Relaxed crystal structures

CsCuAu2S2 (C2/m), relaxed in HSE06:
{"group": "C2/m", "cell": {"a": 9.649, "b": 6.471, "c": 6.054, "beta": 92}, "sites": [["Cs", "2a", 0, 0, 0], ["Cu", "2d", 0, 0.5, 0.5], ["Au", "4f", 0.25, 0.25, 0.5], ["S", "4i", 0.3388, 0, 0.7424]]}
